Relaxed structures: P42/mnm GeO2(100) on P42/mnm MgH2(100)

1 cell of GeO2(100) on 1 of MgH2(100), with [001] along [001]; the film is strained by +3.9% and +1.6% in the plane and −2.7% along its normal. The learned potential PET-MAD placed the film on the substrate, for up to three pairs of terminations. DFT then relaxed up to 6 Å on each side of the interface, with the rest of the substrate held and the rest of the film rigid, and the same atoms of each slab alone.

The interface (8 Ge, 18 H, 9 Mg and 16 O atoms), relaxed in r2SCAN+rVV10:
51
Lattice="2.9877 0 0 0 4.4675 0 0 0 50.4" pbc="T T F"
H 1.49 0.658 6.769
Mg 2.985 0.104 7.736
H 1.492 3.487 8.569
H 0.001 1.291 9.197
Mg 1.496 2.234 10.008
H 0.002 3.107 10.878
H 1.495 0.877 11.378
Mg 0 0 12.229
H 1.494 3.596 13.101
H 0 1.362 13.591
Mg 1.494 2.234 14.463
H 0 3.106 15.335
H 1.494 0.872 15.824
Mg 0 0 16.696
H 1.494 3.596 17.568
H 0 1.362 18.058
Mg 1.494 2.234 18.93
H 0 3.106 19.802
H 1.494 0.872 20.292
Mg 0 0.002 21.162
H 1.494 3.606 22.049
H 2.987 1.382 22.49
Mg 1.493 2.228 23.386
H 2.987 3.053 24.313
H 1.493 0.747 24.624
Mg 2.986 0.054 25.577
H 1.492 3.532 26.526
O 2.986 1.527 26.854
Ge 1.492 2.329 27.712
O 2.986 3.252 28.55
O 1.492 0.98 29.006
Ge 2.985 0.128 29.858
O 1.492 3.753 30.714
O 2.986 1.525 31.126
Ge 1.492 2.362 31.986
O 2.986 3.188 32.86
O 1.492 0.954 33.253
Ge 2.986 0.129 34.127
O 1.492 3.769 34.999
O 2.986 1.536 35.393
Ge 1.492 2.362 36.266
O 2.986 3.188 37.139
O 1.492 0.954 37.532
Ge 2.986 0.129 38.406
O 1.492 3.761 39.271
O 2.986 1.524 39.685
Ge 1.491 2.361 40.542
O 2.983 3.247 41.379
O 1.492 1.111 41.902
Ge 2.975 0.035 42.7
O 1.48 4.01 43.659

The slab of P42/mnm MgH2(100) alone (18 H and 9 Mg atoms), relaxed in r2SCAN+rVV10:
27
Lattice="2.9877 0 0 0 4.4675 0 0 0 33.6" pbc="T T F"
H 1.49 0.658 6.878
Mg 2.985 0.104 7.845
H 1.492 3.487 8.678
H 0.001 1.291 9.306
Mg 1.496 2.234 10.117
H 0.002 3.107 10.987
H 1.495 0.877 11.487
Mg 0 0 12.338
H 1.494 3.596 13.21
H 0 1.362 13.7
Mg 1.494 2.234 14.572
H 0 3.106 15.444
H 1.494 0.872 15.934
Mg 0 0 16.806
H 1.494 3.596 17.678
H 0 1.362 18.167
Mg 1.494 2.234 19.039
H 0 3.106 19.911
H 1.494 0.872 20.401
Mg 2.987 4.463 21.262
H 1.492 3.581 22.112
H 0 1.353 22.618
Mg 1.494 2.227 23.487
H 2.986 3.162 24.306
H 1.494 0.995 24.94
Mg 2.981 4.359 25.752
H 1.485 3.799 26.721

The strained slab of P42/mnm GeO2(100) alone (8 Ge and 16 O atoms), relaxed in r2SCAN+rVV10:
24
Lattice="2.9877 0 0 0 4.4675 0 0 0 30.24" pbc="T T F"
O 2.978 1.763 6.667
Ge 1.485 2.256 7.623
O 2.982 3.332 8.424
O 1.488 1.003 8.942
Ge 2.982 0.118 9.778
O 1.489 3.747 10.636
O 2.982 1.517 11.05
Ge 1.489 2.353 11.91
O 2.983 3.18 12.784
O 1.489 0.946 13.177
Ge 2.983 0.12 14.051
O 1.489 3.761 14.923
O 2.983 1.527 15.317
Ge 1.489 2.353 16.19
O 2.983 3.18 17.063
O 1.489 0.946 17.456
Ge 2.983 0.12 18.33
O 1.489 3.752 19.194
O 2.983 1.516 19.608
Ge 1.489 2.353 20.466
O 2.98 3.239 21.303
O 1.49 1.103 21.826
Ge 2.972 0.027 22.624
O 1.478 4.002 23.583
